Relaxed surfaces of FePt5 (Cmmm)

Miller indices refer to the conventional cell with roughly a = 3.9 Å, b = 11.8 Å, c = 4.0 Å. A slab's termination, or an adsorbate's site, needn't be the most stable one. Unless it was free, the lattice is the bulk crystal's, which may come from another functional.

A (131) slab (5 Fe and 25 Pt atoms, net moment 25.9 μB), relaxed in r2SCAN:
30
Lattice="5.5289 0 0 -1.4284 7.1687 0 0 0 23.3355" pbc="T T F"
Pt 4.067 3.922 7.146
Pt -0.074 1.549 7.15
Pt 1.321 3.972 7.194
Pt -0.091 6.415 7.174
Pt 2.716 6.365 7.166
Fe 2.727 1.617 7.254
Fe 4.091 7.168 9.331
Pt 1.349 2.313 9.381
Pt 4.124 2.371 9.423
Pt 1.316 7.157 9.393
Pt -0.035 4.79 9.483
Pt 2.725 4.83 9.479
Pt 4.166 0.721 11.585
Pt 1.399 0.763 11.632
Pt 2.763 3.208 11.704
Fe 1.367 5.57 11.668
Pt 4.131 5.57 11.668
Pt -0.004 3.25 11.75
Pt 0.039 1.6 13.913
Pt 1.417 3.983 13.943
Pt 0.008 6.31 13.856
Pt 2.769 6.35 13.853
Pt 2.813 1.658 13.955
Fe 4.172 3.972 14.005
Pt 2.841 -0.001 16.142
Fe 1.435 2.354 16.082
Pt 0.095 0.049 16.19
Pt 4.236 2.422 16.186
Pt 2.825 4.724 16.162
Pt 0.018 4.775 16.169

A (010) slab (2 Fe and 10 Pt atoms, net moment 10.4 μB), relaxed in r2SCAN:
12
Lattice="3.8877 0 0 0 3.9312 0 0 0 23.917" pbc="T T F"
Pt 1.944 0 7.197
Pt 0 1.966 7.182
Fe 0 0 8.981
Pt 1.944 1.966 9.042
Pt 1.944 0 10.897
Pt 0 1.966 10.969
Pt 1.944 1.966 12.948
Pt 0 0 13.02
Fe 1.944 0 14.936
Pt 0 1.966 14.875
Pt 0 0 16.72
Pt 1.944 1.966 16.736

A (151) slab (12 Fe and 60 Pt atoms, net moment 60 μB), relaxed in r2SCAN:
72
Lattice="5.5289 0 0 2.6105 18.1059 0 0 0 24.9338" pbc="T T F"
Pt 2.743 0.086 7.257
Fe 5.535 0.18 7.371
Pt 1.345 2.362 7.729
Pt 4.138 2.387 7.789
Pt 2.669 11.461 7.822
Pt 5.442 11.479 7.857
Pt 5.521 4.663 8.331
Pt 4.024 13.79 8.32
Pt 6.825 13.789 8.31
Pt 2.719 4.714 8.356
Pt 2.651 16.044 8.709
Fe 5.421 16.005 8.783
Pt 1.31 6.913 8.853
Fe 4.103 6.954 8.961
Pt 5.43 9.17 9.264
Pt 2.691 9.226 9.386
Pt 4.156 0.122 9.503
Pt 1.393 0.169 9.554
Pt 2.767 2.545 10.187
Pt 5.527 2.564 10.203
Pt 4.075 11.528 10.17
Pt 6.822 11.56 10.184
Fe 1.362 4.879 10.642
Fe 2.673 13.893 10.611
Pt 4.135 4.861 10.674
Pt 5.433 13.867 10.655
Pt 2.723 7.126 11.198
Pt 5.49 7.178 11.236
Pt 4.034 16.12 11.184
Pt 6.812 16.158 11.236
Pt 5.556 0.408 11.941
Pt 4.099 9.476 11.946
Pt 6.863 9.452 11.925
Pt 2.786 0.45 11.982
Pt 2.701 11.765 12.448
Fe 5.464 11.771 12.445
Pt 1.4 2.733 12.486
Fe 4.166 2.727 12.489
Pt 2.766 5.046 13.009
Pt 5.531 5.022 12.988
Pt 6.843 14.048 12.952
Pt 4.073 14.09 12.993
Pt 4.14 7.32 13.698
Pt 1.378 7.372 13.735
Pt 5.427 16.446 13.698
Pt 2.677 16.484 13.75
Fe 1.427 0.604 14.323
Pt 4.196 0.631 14.279
Fe 2.739 9.619 14.291
Pt 5.494 9.637 14.26
Pt 4.102 11.934 14.73
Pt 6.862 11.953 14.747
Pt 2.807 2.938 14.75
Pt 5.554 2.97 14.763
Pt 2.708 14.329 15.38
Pt 5.473 14.376 15.431
Pt 1.41 5.272 15.548
Pt 4.2 5.328 15.67
Fe 5.526 7.544 15.973
Pt 2.79 7.585 16.081
Pt 4.061 16.56 16.225
Fe 6.819 16.599 16.151
Pt 2.805 0.709 16.624
Pt 5.605 0.707 16.613
Pt 4.109 9.835 16.603
Pt 6.91 9.784 16.578
Pt 1.431 3.037 17.111
Pt 4.187 3.019 17.077
Pt 5.491 12.111 17.145
Pt 2.756 12.135 17.205
Fe 4.094 14.318 17.562
Pt 6.886 14.411 17.677
